Relaxed structures: amorphous Ge39Sb12Se27S22

A learned potential made each cell by melting and quenching, and DFT then relaxed it at 0 K.

A cell of the glass, with its volume free (39 Ge, 22 S, 12 Sb and 27 Se atoms), relaxed in r2SCAN+rVV10:
100
Lattice="13.894 0 0 0 13.894 0 0 0 13.894" pbc="T T T"
Se 9.223 6.919 0.15
S 5.649 7.761 0.116
Ge 1.209 10.081 0.418
Ge 3.633 10.568 0.402
S 10.636 3.245 0.513
Ge 3.731 2.54 0.604
Ge 11.339 11.104 0.633
Sb 8.318 12.773 0.99
Ge 6.548 4.165 1.256
Se 12.602 6.293 1.349
Se 13.771 11.842 1.3
Ge 7.186 6.674 1.376
Sb 1.665 7.569 1.402
Ge 10.413 5.357 1.502
S 5.468 1.506 1.643
S 4.177 12.367 1.598
Sb 1.646 3.596 1.957
Sb 4.297 8.586 2.053
Se 0.79 1.139 2.2
S 7.235 10.42 2.709
Se 5.067 4.81 3.193
S 12.419 3.523 3.509
Ge 7.516 8.232 3.485
Se 11.445 13.531 3.634
Ge 10.335 4.433 3.842
Ge 13.027 1.339 3.857
Se 8.435 3.053 3.914
Se 9.921 8.3 3.938
S 2.558 10.235 3.854
Ge 12.908 11.489 3.915
Ge 4.92 2.615 4.434
Ge 0.862 8.718 4.354
S 7.134 13.717 4.365
Ge 7.138 5.136 4.632
Ge 7.315 11.563 4.625
Se 3.428 13.545 4.635
Ge 1.524 12.08 4.681
S 2.708 3.219 4.864
Se 2.264 6.819 5.237
Ge 10.345 6.429 5.32
S 12.472 6.928 5.832
S 5.463 10.693 5.775
Se 9.194 11.319 5.938
Ge 2.36 1.293 5.961
Ge 8.851 13.822 6.029
Se 13.875 1.045 6.149
Sb 6.608 8.449 6.076
Sb 13.553 4.763 6.328
S 6.161 3.848 6.376
Ge 4.178 7.348 6.534
S 12.421 11.183 6.615
Se 11.361 3.385 6.727
Ge 0.314 9.665 6.727
S 1.785 11.528 6.975
Se 8.937 6.295 7.255
Ge 4.897 5.248 7.65
Ge 3.723 1.564 8.014
Ge 13.727 12.589 7.96
Se 7.163 13.632 8.118
Sb 5.344 11.626 8.217
Se 2.967 3.998 8.366
Ge 9.997 4.431 8.37
Se 3.735 8.852 8.367
Ge 6.225 2.032 8.882
Ge 13.163 8.885 8.931
Ge 13.416 5.146 8.995
Sb 10.968 0.865 9.122
Se 6.295 5.832 9.464
Se 7.159 10.228 9.462
S 2.633 0.428 9.647
Ge 8.794 2.532 9.592
S 0.83 6.922 9.664
Se 0.35 3.049 9.904
S 11.38 5.537 9.88
Se 0.678 10.532 10.129
Sb 10.652 12.139 10.203
Sb 4.411 7.337 10.486
Sb 7.901 12.342 10.993
S 5.754 1.531 11.097
Ge 12.32 1.984 11.085
Ge 2.533 4.228 11.054
Ge 3.509 1.853 11.192
Se 8.881 4.009 11.618
Ge 6.314 8.982 11.799
Ge 0.482 7.286 11.933
Se 4.58 10.796 12.109
Ge 11.268 3.976 12.192
Ge 13.846 9.658 12.248
Se 13.136 0.473 12.689
S 11.688 9.648 12.699
Ge 11.244 12.909 12.7
S 2.492 7.137 12.921
S 9.276 0.378 13.004
Ge 13.1 5.477 13.075
S 2.868 0.923 13.161
Se 8.374 10.793 13.157
Se 0.736 3.647 13.344
Se 4.773 4.35 13.382
Ge 8.413 2.577 13.705
Sb 5.607 13.484 13.862

A cell of the glass, with its volume free (39 Ge, 22 S, 12 Sb and 27 Se atoms), relaxed in r2SCAN+rVV10:
100
Lattice="13.9104 0 0 0 13.9104 0 0 0 13.9104" pbc="T T T"
Se 4.115 11.551 0.243
Sb 4.786 0.186 0.532
Se 13.402 13.668 0.555
Ge 6.636 4.328 0.729
Se 9.235 0.6 0.779
Sb 10.23 10.958 0.923
Ge 2.706 3.49 0.953
Se 12.751 3.648 0.977
Ge 9.006 6.65 1.035
Ge 3.5 9.354 1.246
Ge 7.21 13.465 1.522
Se 6.697 6.73 1.724
Ge 0.93 9.541 1.71
Sb 7.481 10.788 1.837
Ge 10.524 8.441 1.873
Ge 12.92 7.661 1.968
Ge 13.294 1.593 2.066
Se 2.029 5.665 2.111
Se 4.844 3.356 2.329
S 1.662 1.827 2.599
S 9.6 5.044 2.559
Ge 13.57 5.241 2.612
Se 1.081 11.55 3.181
S 3.979 8.76 3.388
Sb 11.499 11.667 3.446
Ge 11.709 0.469 3.668
Ge 7.725 0.262 3.815
Ge 4.072 5.332 3.756
S 9.873 8.415 4.063
Ge 4.486 10.839 4.281
Sb 8.762 11.745 4.276
Ge 9.197 6.306 4.357
Sb 9.624 2.019 4.579
Ge 1.497 2.811 4.668
Se 13.407 4.092 4.754
S 7.003 6.469 4.848
S 0.509 8.481 5.235
Se 5.849 13.893 5.281
S 3.241 3.875 5.425
Ge 0.961 10.67 5.363
Ge 13.122 0.132 5.71
S 6.288 9.898 5.697
Se 1.468 0.865 6.032
Se 10.561 5.308 6.041
S 7.567 3.193 6.296
Ge 9.872 0.06 6.453
Se 3.025 11.076 6.469
Se 13.091 11.764 6.514
Ge 7.142 12.068 6.509
Ge 6.939 6.512 7.104
Sb 13.407 7.623 7.344
Ge 5.549 2.914 7.422
Ge 8.687 4.813 7.377
Se 11.894 1.044 7.6
Ge 5.923 8.744 7.64
Ge 9.044 10.299 7.588
S 5.155 5.273 7.724
S 1.636 6.363 7.683
S 9.916 8.176 7.904
Se 8.355 0.322 8.46
Sb 3.36 8.878 8.59
Se 0.027 9.671 8.851
Sb 0.954 13.391 9.013
Se 13.311 3.607 9.056
S 10.56 11.373 9.092
S 7.267 9.721 9.218
Ge 7.449 2.481 9.352
Se 2.983 3.394 9.401
Ge 1.265 5.044 9.433
Ge 6.069 11.833 9.421
Se 9.388 3.994 9.467
Ge 10.593 13.74 9.723
Ge 1.065 2.04 9.818
Ge 9.874 7.892 10.135
S 11.977 6.838 10.281
S 4.579 0.504 10.351
Sb 5.716 5.291 10.636
Se 4.047 10.599 10.556
Se 4.181 7.352 10.737
Ge 12.935 8.893 10.915
Se 13.183 12.767 10.95
Sb 2.823 12.915 11.228
Sb 10.554 10.231 11.298
Ge 8.004 6.744 11.393
S 1.121 5.869 11.478
Se 7.144 12.066 11.655
Se 7.612 2.026 11.826
Ge 5.997 0.183 12.082
S 1.079 2.012 12.083
Se 11.253 2.147 12.103
Ge 12.841 5.234 12.067
Ge 9.528 0.337 12.267
Ge 13.156 0.799 12.38
S 7.309 8.511 12.578
Ge 0.829 8.614 12.679
Se 9.317 5.386 12.947
S 5.02 5.257 13.088
S 12.949 7.19 13.606
Ge 5.356 7.66 13.589
S 13.881 10.491 13.822

A cell of the glass, with its volume free (39 Ge, 22 S, 12 Sb and 27 Se atoms), relaxed in r2SCAN+rVV10:
100
Lattice="13.7321 0 0 0 13.7321 0 0 0 13.7321" pbc="T T T"
Ge 0.693 1.815 0.047
Se 4.138 6.159 0.119
S 11.152 11.817 0.385
Sb 12.798 8.071 0.625
S 8.628 8.981 0.94
S 10.826 4.411 1.148
Se 0.743 4.202 1.219
Ge 11.216 0.285 1.344
Se 8.122 2.034 1.275
S 7.552 5.51 1.286
Ge 3.378 10.359 1.266
Se 2.146 12.373 1.3
Ge 12.852 10.812 1.841
Se 4.653 2.669 1.939
Ge 10.53 8.262 2.042
Ge 9.267 11.413 1.981
Se 5.553 10.572 2.194
Ge 3.712 7.112 2.311
S 2.177 8.765 2.292
Ge 5.362 0.201 2.358
Ge 8.917 4.09 2.69
Se 13.13 13.71 2.833
Sb 6.096 8.136 3.118
Ge 3.057 13.608 3.215
S 9.723 13.713 3.151
S 10.983 10.174 3.282
Se 2.731 5.604 3.84
Se 9.665 6.834 3.799
Ge 4.488 3.923 3.947
Ge 1.792 2.012 3.97
Se 6.617 0.069 4.458
Se 12.555 3.786 4.474
S 6.335 5.018 4.486
Ge 11.492 0.015 4.586
S 13.129 7.849 4.645
Se 8.134 10.284 4.885
S 3.196 12.051 4.977
Se 4.697 8.572 5.307
Se 0.067 11.195 5.257
S 3.612 2.567 5.429
Ge 11.072 7.71 5.54
S 0.733 1.032 5.846
Ge 11.476 2.166 5.791
S 9.267 2.704 5.863
Ge 5.246 12.527 5.906
Ge 13.557 5.254 6.193
Ge 5.157 6.06 6.32
Sb 0.928 8.938 6.332
Ge 9.973 9.811 6.34
Ge 6.229 10.195 6.336
Ge 1.453 12.812 6.569
Sb 11.576 11.972 6.68
Se 11.308 6.038 7.235
Se 7.421 6.666 7.197
Se 8.778 13.169 7.816
Se 4.961 0.049 7.934
Ge 8.908 1.859 7.872
Ge 12.325 1.895 8.121
Ge 6.965 8.781 8.274
Se 13.647 3.862 8.398
Se 2.85 6.819 8.482
Sb 3.793 4.331 8.648
Se 9.262 9.469 8.625
Sb 12.915 9.527 8.596
Se 3.198 10.276 8.573
Ge 2.98 12.673 8.556
S 7.052 2.716 8.696
Ge 13.179 13.303 8.73
Ge 13.056 6.731 9.062
S 10.47 2.417 9.359
Sb 7.934 4.883 9.557
Ge 1.237 10.472 10.084
Ge 9.47 12.988 10.141
Ge 1.721 3.099 10.274
Ge 5.668 8.79 10.434
S 11.668 12.59 10.387
Se 5.473 5.017 10.529
Sb 1.462 13.23 10.626
S 6.143 11.036 10.736
S 11.424 6.484 10.781
Ge 3.512 7.163 10.824
S 1.352 5.306 11.445
Ge 8.283 11.138 11.372
Se 7.401 7.477 11.638
Se 6.118 1.144 11.813
Sb 11.647 8.721 11.817
Se 12.88 2.499 11.927
Ge 8.549 0.749 12.001
S 8.656 3.975 12.033
Sb 1.641 8.781 12.089
Ge 9.034 9.006 12.417
Se 3.002 2.411 12.65
S 3.701 9.885 12.837
Sb 12.772 4.982 12.908
Ge 2.437 4.593 13.331
S 8.053 12.513 13.302
Ge 10.21 2.234 13.44
Ge 5.667 12.943 13.398
Sb 6.547 3.545 13.539
Ge 9.403 5.774 13.507

A cell of the glass, with its volume free (39 Ge, 22 S, 12 Sb and 27 Se atoms), relaxed in r2SCAN+rVV10:
100
Lattice="13.7877 0 0 0 13.7877 0 0 0 13.7877" pbc="T T T"
Ge 4.283 3.54 0.474
Sb 6.724 8.742 0.619
Ge 2.39 8.832 0.645
S 10.68 9.919 0.623
S 0.245 3.081 0.675
S 3.559 1.151 0.794
Se 2.184 6.153 0.887
Se 10.545 13.731 0.872
Ge 0.018 5.214 1.292
Ge 8.145 6.534 1.34
Se 4.117 11.534 1.298
Ge 8.518 12.666 1.436
Se 10.093 3.543 1.694
Ge 8.759 10.228 1.795
Se 1.01 13.123 2.14
Ge 7.695 4.021 2.191
Ge 4.756 13.648 2.3
Ge 2.022 10.819 2.617
S 4.34 3.566 2.795
Se 4.805 7.358 2.942
Ge 2.34 2.082 2.962
Ge 7.15 0.06 3.099
Se 9.79 7.037 3.068
Sb 12.011 13.01 3.144
Ge 2.916 5.657 3.33
S 13.308 5.036 3.412
S 12.552 1.628 3.467
Se 12.448 9.76 3.555
Ge 5.534 10.138 3.842
S 7.458 1.994 3.903
Sb 9.822 9.428 4.148
S 3.454 0.186 4.212
S 1.356 7.595 4.416
Ge 12.82 7.111 4.492
S 3.337 10.693 4.725
Se 9.931 12.851 4.847
S 7.026 5.2 4.987
Ge 5.801 7.031 5.043
Se 6.667 12.322 4.982
S 10.211 3.5 5.414
Ge 11.926 2.024 5.549
Se 1.939 3.516 5.542
Se 13.678 12.613 5.7
Se 6.7 9.022 5.803
Ge 1.784 9.342 5.762
Ge 5.058 0.064 5.925
Ge 13.172 10.206 5.972
S 4.15 6.383 6.547
Ge 5.849 2.285 6.745
Ge 13.589 3.438 6.681
Sb 11.439 13.477 6.847
Ge 3.332 2.539 7.239
Ge 7.538 5.071 7.178
Sb 13.063 5.981 7.286
Se 9.187 6.925 7.429
Ge 9.528 3.609 7.529
S 4.065 12.585 7.539
Ge 2.896 8.081 7.647
Se 10.965 10.232 7.755
Sb 1.809 0.531 8.167
S 9.237 1.533 8.363
Ge 5.42 5.612 8.426
Se 13.707 2.385 8.809
Ge 1.598 6.21 8.779
Sb 8.579 10.999 8.767
S 5.713 1.426 9.023
Ge 3.314 4.307 8.962
Se 4.441 9.315 8.966
Sb 10.765 5.501 9.065
Ge 5.603 12.797 9.342
Se 0.851 10.234 9.518
Ge 12.28 10.527 9.758
Ge 5.813 7.572 9.898
Sb 8.419 8.287 9.935
Ge 7.723 1.869 10.057
S 7.726 4.147 10.236
Se 12.052 12.77 10.454
Ge 2.68 1.044 10.62
Ge 9.743 12.393 10.906
Se 0.808 6.644 10.998
Se 3.413 3.343 11.149
S 11.475 9.077 11.255
Se 4.081 13.038 11.287
Ge 1.311 8.914 11.506
Se 11.32 3.137 11.689
S 0.83 0.92 11.99
Sb 0.239 3.359 11.989
Se 7.643 9.767 12.146
Sb 8.902 0.785 12.332
Ge 7.017 4.957 12.273
Sb 4.934 6.734 12.279
S 3.406 9.136 12.254
Ge 10.013 10.436 12.384
S 9.067 6.085 12.828
S 0.35 9.428 13.448
Se 7.015 13.109 13.365
Ge 10.694 4.611 13.499
Se 6.82 3.012 13.737
Se 12.316 6.367 13.679
Ge 2.179 12.976 13.744

A cell of the glass, with its volume free (39 Ge, 22 S, 12 Sb and 27 Se atoms), relaxed in r2SCAN+rVV10:
100
Lattice="13.8065 0 0 0 13.8065 0 0 0 13.8065" pbc="T T T"
Ge 6.741 1.807 0.242
S 12.561 6.285 0.248
S 2.695 0.513 0.272
Ge 11.543 10.805 0.362
S 6.575 13.083 0.822
Ge 1.285 12.721 0.997
Ge 12.609 13.06 0.955
Ge 10.382 6.233 1.131
Se 0.215 3.073 1.255
Sb 4.083 5.587 1.452
Se 6.566 4.9 1.768
S 8.406 2.176 1.959
Ge 9.239 0.004 2.296
Ge 11.35 8.531 2.444
S 9.758 10.273 2.395
Se 13.519 9.87 2.487
Sb 0.499 5.267 2.56
Sb 4.384 1.569 2.712
S 4.156 7.706 2.749
Se 11.737 0.569 2.934
Ge 5.664 13.003 2.958
Se 4.085 11.209 3.181
Ge 2.027 12.494 3.357
Se 12.035 4.549 3.595
Sb 6.769 3.19 3.759
Se 2.505 0.819 4.342
Ge 13.796 11.341 4.349
Ge 9.7 11.124 4.492
Se 2.074 4.281 4.625
Ge 7.543 12.39 4.553
S 10.78 7.99 4.666
Ge 11.654 12.642 4.67
Ge 4.111 7.256 4.915
S 7.49 8.46 5.061
Se 0.368 7.452 5.162
Se 9.148 4.741 5.272
Se 8.067 0.596 5.683
Se 5.564 5.374 5.736
Sb 11.584 5.888 5.738
Ge 7.704 6.421 5.996
Ge 5.42 9.06 6.002
Ge 2.245 6.183 6.085
Ge 0.314 9.662 6.11
Ge 9.816 9.378 6.358
Ge 6.262 11.354 6.432
Sb 5.663 1.366 6.608
Ge 11.991 13.782 6.864
Se 11.19 2.201 7
Se 0.533 13.418 7.051
Se 2.266 9.907 7.388
S 12.293 9.911 7.389
Se 4.69 12.847 7.378
Ge 0.521 2.83 7.527
S 8.602 6.978 8.011
Se 3.023 2.345 8.199
S 0.26 5.163 8.234
Se 5.065 8.201 8.243
Se 7.861 10.857 8.218
Se 7.091 2.107 8.626
Ge 2.278 6.292 8.676
Ge 12.103 7.891 8.686
Ge 7.273 8.61 8.847
Sb 6.352 4.575 9.037
Se 11.327 12.826 8.975
S 10.562 4.508 9.443
Ge 0.988 10.452 9.399
Ge 13.768 12.816 9.413
Ge 10.949 2 9.487
Ge 3.674 4.256 9.468
S 13.412 2.421 9.844
S 0.232 8.348 10.112
Sb 2.73 13.724 10.068
Se 10.594 9.129 10.336
Ge 12.955 4.742 10.397
Ge 7.29 13.456 10.558
S 7.151 8.183 11.009
Sb 3.081 10.906 11.054
Se 5.075 0.696 11.316
Ge 9.343 5.039 11.275
S 7.192 4.384 11.355
Ge 9.239 7.508 11.504
S 6.589 11.45 11.716
Sb 3.001 7.584 11.967
Sb 1.397 1.509 12.111
Sb 3.452 3.579 12.089
Ge 12.687 8.757 12.129
S 13.117 11.172 12.094
S 8.307 1.171 12.301
Se 1.58 5.389 12.327
S 9.711 11.71 12.771
Ge 4.74 12.525 12.873
Se 11.947 0.777 13.024
Ge 1.388 10.922 13.048
Ge 12.657 4.138 13.173
S 4.922 6.88 13.336
Se 9.971 4.095 13.359
Ge 9.761 0.025 13.608
S 9.256 7.975 13.642
Ge 7.675 10.831 13.721
Se 1.39 8.615 13.78

A cell of the glass, with its volume free (39 Ge, 22 S, 12 Sb and 27 Se atoms), relaxed in r2SCAN+rVV10:
100
Lattice="13.7376 0 0 0 13.7376 0 0 0 13.7376" pbc="T T T"
S 2.385 5.208 0.172
Ge 5.624 11.026 0.363
Se 5.097 13.443 0.35
Se 11.319 2.5 0.721
Se 5.719 3.523 0.695
Ge 0.147 5.506 0.811
Ge 7.01 8.338 0.928
Sb 9.814 4.603 1.118
S 1.349 1.983 1.213
Ge 7.945 2.696 1.248
S 11.44 10.653 1.411
Ge 0.176 0.135 1.538
S 1.52 12.247 2.166
S 7.688 6.598 2.416
Ge 5.27 5.767 2.588
Ge 12.201 2.629 2.923
Se 0.983 6.939 2.95
Se 3.359 9.466 2.953
S 7.717 1.39 3.078
Ge 0.903 3.072 3.126
Se 12.131 0.165 3.15
Se 11.303 7.503 3.302
Ge 2.53 5.073 3.364
Sb 12.754 9.741 3.49
Se 7.172 10.557 3.471
Se 4.534 13.331 3.793
Ge 4.851 10.993 3.863
S 5.549 3.867 4.03
Ge 8.886 7.936 4.113
Ge 2.204 13.246 4.086
Ge 8.951 12.797 4.312
Se 10.959 3.916 4.359
S 1.569 1.559 4.738
Sb 8.284 3.017 4.86
Ge 13.009 6.366 4.89
S 5.377 7.163 4.936
Ge 3.343 8.452 5.317
Sb 11.014 11.057 5.424
S 8.774 6.103 5.606
Ge 4.763 5.152 5.686
Se 1.309 11.809 5.747
S 2.548 5.088 5.786
Se 9.931 1.043 5.983
Ge 7.165 10.148 5.992
Sb 12.856 13.251 5.974
Se 13.657 8.468 6.095
S 4.736 10.403 6.065
S 7.264 12.631 6.099
Se 4.174 1.616 6.698
Ge 6.446 2.348 6.867
Ge 10.761 6.221 7.027
Sb 13.735 3.362 7.24
S 5.949 4.663 7.517
Ge 7.535 6.662 7.599
Ge 12.035 9.664 7.588
Ge 8.575 13.696 7.616
S 10.276 8.247 8.018
Se 11.659 2.654 8.661
Se 9.153 5.021 8.655
Se 9.74 11.967 8.726
Ge 3.514 0.966 8.841
S 7.394 1.467 8.759
Se 3.454 12.244 8.823
Ge 1.139 1.643 8.949
Se 0.198 5.524 8.866
Se 3.403 8.434 8.894
Sb 13.423 13.138 8.99
Sb 0.953 9.118 9.462
Sb 2.835 5.088 9.886
Sb 5.128 10.184 9.893
Ge 1.544 11.655 10.232
Ge 12.18 4.413 10.309
S 5.358 3.927 10.656
Ge 10.247 6.133 10.659
Se 6.533 7.828 10.74
Sb 11.118 13.044 10.749
S 6.901 12.487 10.836
Ge 4.688 1.774 10.866
Ge 1.503 3.011 10.934
Sb 8.854 9.159 11.328
Se 11.799 10.499 11.318
Se 9.528 2.296 11.432
S 13.348 3.478 12.009
Ge 1.137 8.224 12.012
Ge 6.229 0.43 12.16
Ge 3.023 6.565 12.245
S 4.19 10.251 12.226
Se 2.852 1.659 12.349
Ge 9.033 4.541 12.253
Ge 6.503 4.774 12.516
Ge 7.683 11.298 12.613
Ge 2.426 11.997 12.64
Ge 5.501 7.022 12.845
Se 12.969 7.142 12.891
Ge 8.352 1.096 13.12
Se 13.277 13.289 13.06
Se 9.165 7.915 13.543
S 1.152 10.033 13.539
Ge 12.777 10.954 13.465
S 9.197 12.78 13.598
